Computed properties of Y4P2SeS2 (P-42m)

This crystal was built from Y4P2Se3 (P-43m; itself a randomly generated crystal) by replacing 66.7% of the Se by S in an ordered pattern.

How was it computed?
PBE: plane-wave DFT (GPAW), gave the structure
PET-MAD-S 1.6: machine-learned potential, relaxed for itself

Computing times, on virtual CPUs of a shared server
Method | k-points | One run
PBE (GPAW) | 4×4×4 | 5.1 min on 2 CPUs
r2SCAN (VASP) | 4×4×4 | not given
HSE06 (VASP) | 2×2×2 | not given
PET-MAD-S 1.6 | n/a | under 1 s on 1 CPU
One run is the wall time to compute the 9-atom cell from scratch, at fixed geometry with those k-points, plus any analysis of its bands, orbitals and charges, which differs between methods.

The formation energy's elemental references include orthorhombic P and the S8 molecule.

What does the calculation predict?
Property | Method and value
Formation energy (eV/atom) | PBE gives −1.333, PET-MAD-S 1.6 gives −1.571
Volume per atom (Å³) | PBE gives 30.24, PET-MAD-S 1.6 gives 30.31
Bulk modulus (GPa) | PET-MAD-S 1.6 gives 51

It has no band gap in PBE.

What is known of its stability?
At 0 K, PET-MAD-S 1.6 finds no imaginary vibration in a supercell of 72 atoms.

Where are the atoms?
The crystal is tetragonal (P-42m). Its primitive cell in extended XYZ format, in Å:
9
Lattice="6.4955 0 0 0 6.4955 0 0 0 6.4507" pbc="T T T"
P 0 0 0
P 3.248 3.248 3.225
S 3.248 0 0
S 0 3.248 0
Se 0 0 3.225
Y 4.95 4.95 1.438
Y 1.546 1.546 1.438
Y 4.95 1.546 5.013
Y 1.546 4.95 5.013

Y has 2 P at 2.62 to 3.00, 2 S at 2.71 and 1 Se at 2.82 Å.